Relaxed crystal structures

Sr2Pt7Ga12 (P-6), relaxed in r2SCAN:
{"group": "P-6", "cell": {"a": 10.113, "c": 4.149}, "sites": [["Sr", "1a", 0, 0, 0], ["Sr", "1d", "1/3", "2/3", 0.5], ["Pt", "1e", "2/3", "1/3", 0], ["Pt", "3j", 0.0269, 0.4491, 0], ["Pt", "3k", 0.25, 0.2412, 0.5], ["Ga", "3j", 0.1431, 0.7478, 0], ["Ga", "3j", 0.374, 0.1975, 0], ["Ga", "3k", 0.0202, 0.2783, 0.5], ["Ga", "3k", 0.5394, 0.4168, 0.5]]}

HeSr6Pt21Ga36 (P-6), no spin, relaxed in r2SCAN:
{"group": "P-6", "cell": {"a": 10.103, "c": 12.76}, "sites": [["Sr", "1a", 0, 0, 0], ["Sr", "2g", 0, 0, 0.3302], ["Sr", "1d", "1/3", "2/3", 0.5], ["Sr", "2h", "1/3", "2/3", 0.165], ["Pt", "1e", "2/3", "1/3", 0], ["Pt", "2i", "2/3", "1/3", 0.2883], ["Pt", "3j", 0.0326, 0.445, 0], ["Pt", "6l", 0.0252, 0.4437, 0.3264], ["Pt", "3k", 0.2477, 0.2362, 0.5], ["Pt", "6l", 0.2497, 0.2391, 0.1661], ["Ga", "3j", 0.1376, 0.7425, 0], ["Ga", "6l", 0.1416, 0.749, 0.3299], ["Ga", "3j", 0.3724, 0.1969, 0], ["Ga", "6l", 0.3827, 0.2079, 0.3324], ["Ga", "3k", 0.0165, 0.2684, 0.5], ["Ga", "6l", 0.0195, 0.2747, 0.1657], ["Ga", "3k", 0.4979, 0.4602, 0.5], ["Ga", "6l", 0.534, 0.4231, 0.1577], ["He", "1f", "2/3", "1/3", 0.5]]}

Sr2Pt7Ga12 (P-6), relaxed in BEEF-vdW:
{"group": "P-6", "cell": {"a": 10.31, "c": 4.225}, "sites": [["Sr", "1a", 0, 0, 0], ["Sr", "1d", "1/3", "2/3", 0.5], ["Pt", "1e", "2/3", "1/3", 0], ["Pt", "3j", 0.03, 0.45, 0], ["Pt", "3k", 0.2498, 0.2398, 0.5], ["Ga", "3j", 0.1412, 0.7447, 0], ["Ga", "3j", 0.3732, 0.195, 0], ["Ga", "3k", 0.0219, 0.2782, 0.5], ["Ga", "3k", 0.5405, 0.4166, 0.5]]}
